Relaxed crystal structures

BaOs2Ge2 (I4/mmm), relaxed in r2SCAN:
{"group": "I4/mmm", "cell": {"a": 4.328, "c": 11.2}, "sites": [["Ba", "2a", 0, 0, 0], ["Os", "4d", 0, 0.5, 0.25], ["Ge", "4e", 0, 0, 0.3521]]}

BaIr2Ge2 (I4/mmm), no spin, relaxed in r2SCAN:
{"group": "I4/mmm", "cell": {"a": 4.192, "c": 12.152}, "sites": [["Ba", "2a", 0, 0, 0], ["Ir", "4d", 0, 0.5, 0.25], ["Ge", "4e", 0, 0, 0.3541]]}

BaIr2Ga2 (I4/mmm), no spin, relaxed in r2SCAN:
{"group": "I4/mmm", "cell": {"a": 4.4, "c": 10.625}, "sites": [["Ba", "2a", 0, 0, 0], ["Ir", "4d", 0, 0.5, 0.25], ["Ga", "4e", 0, 0, 0.3578]]}

BaIr2Sn2 (I4/mmm), no spin, relaxed in r2SCAN:
{"group": "I4/mmm", "cell": {"a": 4.476, "c": 11.993}, "sites": [["Ba", "2a", 0, 0, 0], ["Ir", "4d", 0, 0.5, 0.25], ["Sn", "4e", 0, 0, 0.3638]]}

BaPt2Ga2 (I4/mmm), no spin, relaxed in r2SCAN:
{"group": "I4/mmm", "cell": {"a": 4.445, "c": 10.993}, "sites": [["Ba", "2a", 0, 0, 0], ["Pt", "4d", 0, 0.5, 0.25], ["Ga", "4e", 0, 0, 0.3578]]}

BaIr2Al2 (I4/mmm), relaxed in r2SCAN:
{"group": "I4/mmm", "cell": {"a": 4.421, "c": 10.688}, "sites": [["Ba", "2a", 0, 0, 0], ["Ir", "4d", 0, 0.5, 0.25], ["Al", "4e", 0, 0, 0.3513]]}
